Relaxed surfaces of LaNi2Si2 (I4/mmm)

Miller indices refer to the conventional cell with roughly a = 4.1 Å, c = 9.7 Å. A slab's termination, or an adsorbate's site, needn't be the most stable one. Unless it was free, the lattice is the bulk crystal's, which may come from another functional.

A (001) slab (2 La, 4 Ni and 4 Si atoms), relaxed in RPBE with the first 6 atoms held:
10
Lattice="4.1472 0 0 0 4.1472 0 0 0 24.1185" pbc="T T F"
Si 0 0 6.776
Ni 2.074 0 7.714
Ni 0 2.074 7.714
Si 2.074 2.074 8.862
La 0 0 10.16
Si 2.074 2.074 11.458
Ni 2.074 0 12.621
Ni 0 2.074 12.621
Si 0 0 13.772
La 2.074 2.074 14.844

A (001) slab (2 La, 4 Ni and 4 Si atoms), relaxed in RPBE with the first 6 atoms held:
10
Lattice="4.1472 0 0 0 4.1472 0 0 0 24.1185" pbc="T T F"
La 2.074 2.074 6.786
Si 0 0 7.861
Ni 2.074 0 9.014
Ni 0 2.074 9.014
Si 2.074 2.074 10.16
La 0 0 11.458
Si 2.074 2.074 12.827
Ni 2.074 0 13.943
Ni 0 2.074 13.943
Si 0 0 14.878

A (001) slab with H added as an adsorbate (1 H, 4 La, 8 Ni and 8 Si atoms), relaxed in RPBE with the first 12 atoms held:
21
Lattice="4.1472 4.1472 0 -4.1472 4.1472 0 0 0 24.1185" pbc="T T F"
Si 0 0 6.776
Si 0 4.147 6.776
Ni 0 2.074 7.714
Ni -2.074 4.147 7.714
Ni 2.074 4.147 7.714
Ni 0 6.221 7.714
Si -2.074 2.074 8.862
Si 2.074 2.074 8.862
La 0 0 10.16
La 0 4.147 10.16
Si -2.074 2.074 11.458
Si 2.074 2.074 11.458
Ni 0 2.073 12.607
Ni -2.073 4.147 12.628
Ni 2.074 4.147 12.564
Ni 0 6.221 12.607
Si 0.056 4.147 13.721
Si 4.092 4.147 13.722
La -2.074 2.207 14.927
La -2.074 6.087 14.927
H -2.073 4.147 16.338

A (001) slab with H added as an adsorbate (1 H, 4 La, 8 Ni and 8 Si atoms), relaxed in RPBE with the first 12 atoms held:
21
Lattice="4.1472 4.1472 0 -4.1472 4.1472 0 0 0 24.1185" pbc="T T F"
La -2.074 2.074 6.786
La 2.074 2.074 6.786
Si 0 0 7.861
Si 0 4.147 7.861
Ni 0 2.074 9.014
Ni -2.074 4.147 9.014
Ni 2.074 4.147 9.014
Ni 0 6.221 9.014
Si -2.074 2.074 10.16
Si 2.074 2.074 10.16
La 0 0 11.458
La 0 4.147 11.458
Si 2.072 2.074 12.812
Si 2.072 6.221 12.812
Ni -0.001 2.043 13.922
Ni -2.106 4.147 13.922
Ni 2.102 4.147 13.922
Ni -0.001 6.251 13.922
Si -0.002 4.147 14.774
Si 4.145 4.147 15.012
H 4.143 4.147 16.527

A (001) slab with H added as an adsorbate (1 H, 4 La, 8 Ni and 8 Si atoms), relaxed in RPBE with the first 12 atoms held:
21
Lattice="4.1472 4.1472 0 -4.1472 4.1472 0 0 0 24.1185" pbc="T T F"
Si 0 0 6.776
Si 0 4.147 6.776
Ni 0 2.074 7.714
Ni -2.074 4.147 7.714
Ni 2.074 4.147 7.714
Ni 0 6.221 7.714
Si -2.074 2.074 8.862
Si 2.074 2.074 8.862
La 0 0 10.16
La 0 4.147 10.16
Si -2.074 2.074 11.458
Si 2.074 2.074 11.458
Ni 0 2.102 12.638
Ni -2.044 4.147 12.637
Ni 2.044 4.147 12.637
Ni 0 6.191 12.637
Si 0 -0.001 13.623
Si 0 4.147 13.823
La -2.074 2.074 14.848
La 2.074 2.074 14.848
H 0 8.287 15.35

A (001) slab with CO added as an adsorbate (1 C, 4 La, 8 Ni, 1 O and 8 Si atoms), relaxed in RPBE with the first 12 atoms held:
22
Lattice="4.1472 4.1472 0 -4.1472 4.1472 0 0 0 24.1185" pbc="T T F"
Si 0 0 6.776
Si 0 4.147 6.776
Ni 0 2.074 7.714
Ni -2.074 4.147 7.714
Ni 2.074 4.147 7.714
Ni 0 6.221 7.714
Si -2.074 2.074 8.862
Si 2.074 2.074 8.862
La 0 0 10.16
La 0 4.147 10.16
Si -2.074 2.074 11.458
Si 2.074 2.074 11.458
Ni 0.005 1.96 12.565
Ni -2.136 4.162 12.594
Ni 2.114 4.162 12.613
Ni 0.009 6.232 12.602
Si -0.035 4.107 13.582
Si 0.005 8.244 13.825
La 2.039 2.135 15.014
La -2.002 2.036 15.068
C -0.053 3.804 15.526
O 1.048 4.184 16.227
